Relaxed structures from a DFT study of the gas-phase oxidative addition Ru(C2H5)Cp(CO) + SiH2Cl2 → Ru(SiH2Cl)(C2H5)CpCl(CO)

They can include metastable forms and fragments. Learned potentials proposed many of the starting structures.

A free molecule (8 C, 2 Cl, 12 H, 1 O, 1 Ru and 1 Si atoms, singlet), relaxed in ωB97X-D3(BJ):
25
pbc="F F F"
Ru 0.135 0.346 0.028
C -1.548 0.072 -1.293
H -1.437 0.784 -2.122
H -2.405 0.42 -0.699
C -1.78 -1.337 -1.824
H -2.637 -1.346 -2.52
H -0.911 -1.726 -2.378
H -2.013 -2.058 -1.024
C -1.023 -0.949 1.459
H -2.081 -1.175 1.329
C -0.493 0.13 2.204
H -1.074 0.892 2.722
C 0.935 0.102 2.097
H 1.632 0.772 2.597
C 1.284 -1.013 1.271
H 2.298 -1.305 1.002
C 0.073 -1.658 0.859
H 0.003 -2.551 0.241
C 0.999 0.102 -1.596
O 1.511 -0.109 -2.597
Cl -0.649 2.596 -0.123
Si 1.778 2.093 0.062
H 1.78 2.946 1.264
H 1.954 2.825 -1.204
Cl 3.67 1.144 0.244

The reactants' complex (8 C, 2 Cl, 12 H, 1 O, 1 Ru and 1 Si atoms, singlet), relaxed in ωB97X-D3(BJ):
25
pbc="F F F"
Ru 0.097 0.306 0.092
C -1.193 -0.324 -1.508
H -1.306 0.478 -2.251
H -2.188 -0.472 -1.059
C -0.735 -1.604 -2.205
H -0.645 -2.454 -1.509
H 0.243 -1.482 -2.696
H -1.456 -1.901 -2.988
C -0.579 -1.553 1.202
H -1.339 -2.225 0.805
C -0.825 -0.419 2.021
H -1.796 -0.091 2.388
C 0.436 0.207 2.297
H 0.596 1.08 2.929
C 1.453 -0.54 1.631
H 2.518 -0.315 1.648
C 0.823 -1.631 0.944
H 1.326 -2.398 0.357
C 1.264 0.616 -1.319
O 1.994 0.77 -2.187
Cl 0.144 3.768 -1.279
Si 0.367 2.582 0.395
H -1.022 1.417 -0.197
H -0.477 3.202 1.44
Cl 2.303 2.983 1.052
